Relaxed structures: TiAl(101) on LaAlO3(10−10) (rhombohedral perovskite structure)

The metal film is strained to fit the substrate, and the learned potential PET-MAD placed it. DFT then relaxed the substrate's upper half and the film's two nearest planes, with the rest of the film rigid.

The substrate's slab alone (24 Al, 24 La and 72 O atoms), relaxed in r2SCAN+rVV10:
120
Lattice="-2.028 4.9542 0 -24.2049 -9.9083 0 0 0 29.1638" pbc="T T F"
O -21.245 -8.366 5.501
O -9.143 -3.412 5.501
O -16.99 -1.504 5.5
O -4.887 3.45 5.5
La -13.257 -5.385 6.414
La -21.306 -2.979 6.414
La -1.154 -0.43 6.414
La -9.204 1.975 6.414
O -20.53 -5.211 6.62
O -14.267 -3.25 6.619
O -8.427 -0.256 6.62
O -2.165 1.704 6.619
Al -16.201 -6.616 6.667
Al -24.27 -4.164 6.667
Al -4.099 -1.662 6.667
Al -12.167 0.79 6.667
O -24.778 -5.816 6.94
O -17.72 -5.791 6.939
O -12.676 -0.862 6.94
O -5.618 -0.837 6.939
O -23.637 -8.256 7.311
O -18.623 -3.253 7.312
O -11.534 -3.302 7.311
O -6.52 1.701 7.312
Al -19.168 -4.97 7.87
Al -13.128 -2.465 7.869
Al -7.066 -0.016 7.87
Al -1.026 2.49 7.869
La -22.152 -6.216 8.011
La -16.13 -3.669 8.011
La -10.05 -1.262 8.011
La -4.028 1.285 8.011
O -15.211 -5.984 8.05
O -23.121 -3.922 8.05
O -3.108 -1.03 8.05
O -11.018 1.033 8.05
O -19.656 -6.692 8.636
O -7.554 -1.738 8.636
O -14.684 -1.581 8.636
O -2.582 3.373 8.636
O -20.601 -4.134 8.993
O -13.562 -4.066 8.992
O -8.498 0.82 8.993
O -1.46 0.888 8.992
O -24.276 -6.815 9.473
O -18.064 -4.731 9.473
O -12.173 -1.861 9.473
O -5.961 0.223 9.473
La -23.248 -9.512 9.594
Al -14.108 -5.771 9.596
La -11.146 -4.558 9.594
Al -22.185 -3.3 9.596
La -19.222 -2.089 9.595
Al -2.006 -0.817 9.596
Al -10.082 1.654 9.596
La -7.12 2.866 9.595
O -21.715 -7.362 10.194
O -16.621 -2.546 10.194
O -9.612 -2.408 10.194
O -4.518 2.408 10.194
O -15.58 -4.996 10.493
O -22.691 -4.886 10.493
O -3.478 -0.042 10.493
O -10.588 0.069 10.493
Al -23.206 -6.616 11.062
La -20.122 -5.34 11.054
Al -17.161 -4.123 11.062
La -14.068 -2.871 11.053
Al -11.103 -1.662 11.062
La -8.02 -0.386 11.054
Al -5.059 0.831 11.062
La -1.965 2.083 11.053
O -19.253 -7.641 11.174
O -7.15 -2.687 11.174
O -15.061 -0.621 11.173
O -2.959 4.333 11.173
O -23.755 -8.322 11.652
O -11.653 -3.367 11.652
O -18.749 -3.293 11.652
O -6.646 1.661 11.652
O -24.654 -5.847 12.02
O -17.654 -5.688 12.02
O -12.552 -0.893 12.02
O -5.552 -0.734 12.02
O -22.101 -6.42 12.611
O -16.236 -3.489 12.611
O -9.999 -1.465 12.611
O -4.133 1.465 12.611
La -15.165 -6.162 12.652
La -23.212 -3.763 12.652
La -3.062 -1.208 12.652
La -11.11 1.191 12.652
Al -18.148 -7.412 12.781
Al -26.215 -4.964 12.78
Al -6.045 -2.458 12.781
Al -14.113 -0.01 12.78
O -20.727 -4.175 13.334
O -13.681 -4.126 13.333
O -8.625 0.779 13.334
O -1.579 0.828 13.333
O -19.592 -6.586 13.719
O -14.563 -1.611 13.719
O -7.489 -1.632 13.719
O -2.461 3.343 13.719
O -23.058 -9.129 14.036
Al -21.114 -5.766 13.984
O -10.955 -4.175 14.036
Al -15.073 -3.263 13.984
O -18.817 -2.229 14.036
Al -9.012 -0.812 13.984
Al -2.971 1.691 13.984
O -6.715 2.725 14.036
La -24.059 -6.998 14.245
La -18.037 -4.449 14.245
La -11.957 -2.044 14.245
La -5.935 0.505 14.245
O -22.36 -5.9 15.145
O -16.055 -4.042 15.144
O -10.257 -0.946 15.145
O -3.952 0.912 15.144

The strained film alone (40 Al and 40 Ti atoms), relaxed in r2SCAN+rVV10:
80
Lattice="-2.028 4.9542 0 -24.2049 -9.9083 0 0 0 29.1638" pbc="T T F"
Al -20.942 -7.242 17.309
Al -16.102 -5.261 17.309
Al -21.956 -4.765 17.309
Al -11.261 -3.279 17.309
Al -17.116 -2.783 17.309
Al -6.419 -1.297 17.309
Al -12.274 -0.802 17.309
Al -1.579 0.684 17.309
Al -7.434 1.18 17.309
Al -2.593 3.161 17.309
Ti -23.848 -6.987 17.426
Ti -19.007 -5.005 17.426
Ti -24.862 -4.509 17.426
Ti -14.166 -3.023 17.426
Ti -20.021 -2.528 17.426
Ti -9.325 -1.042 17.426
Ti -15.18 -0.546 17.426
Ti -4.484 0.94 17.426
Ti -10.339 1.435 17.426
Ti -5.498 3.417 17.426
Al -22.418 -7.846 19.677
Al -17.577 -5.864 19.677
Ti -20.504 -5.616 19.705
Al -23.432 -5.368 19.677
Al -12.736 -3.882 19.677
Ti -15.663 -3.635 19.705
Al -18.591 -3.387 19.677
Ti -21.518 -3.139 19.705
Al -7.895 -1.901 19.677
Ti -10.822 -1.653 19.705
Al -13.75 -1.405 19.677
Ti -16.677 -1.158 19.705
Al -3.054 0.081 19.677
Ti -5.981 0.329 19.705
Al -8.909 0.576 19.677
Ti -11.836 0.824 19.705
Ti -1.14 2.31 19.705
Al -4.068 2.558 19.677
Ti -6.995 2.806 19.705
Ti -2.154 4.787 19.705
Al -23.94 -8.472 22.022
Al -19.099 -6.49 22.022
Ti -22.027 -6.242 22.022
Al -24.954 -5.994 22.022
Al -14.258 -4.508 22.022
Ti -17.186 -4.261 22.022
Al -20.113 -4.013 22.022
Ti -23.041 -3.765 22.022
Al -9.417 -2.527 22.022
Ti -12.345 -2.279 22.022
Al -15.272 -2.031 22.022
Ti -18.2 -1.783 22.022
Al -4.576 -0.545 22.022
Ti -7.504 -0.297 22.022
Al -10.431 -0.049 22.022
Ti -13.359 0.198 22.022
Ti -2.663 1.684 22.022
Al -5.59 1.932 22.022
Ti -8.518 2.18 22.022
Ti -3.677 4.161 22.022
Al -20.666 -7.131 24.33
Ti -23.593 -6.884 24.33
Al -15.825 -5.15 24.33
Ti -18.752 -4.902 24.33
Al -21.68 -4.654 24.33
Ti -24.607 -4.406 24.33
Al -10.984 -3.168 24.33
Ti -13.912 -2.92 24.33
Al -16.839 -2.672 24.33
Ti -19.766 -2.425 24.33
Al -6.143 -1.186 24.33
Ti -9.07 -0.939 24.33
Al -11.998 -0.691 24.33
Ti -14.925 -0.443 24.33
Al -1.302 0.795 24.33
Ti -4.23 1.043 24.33
Al -7.157 1.291 24.33
Ti -10.085 1.539 24.33
Al -2.316 3.273 24.33
Ti -5.244 3.52 24.33
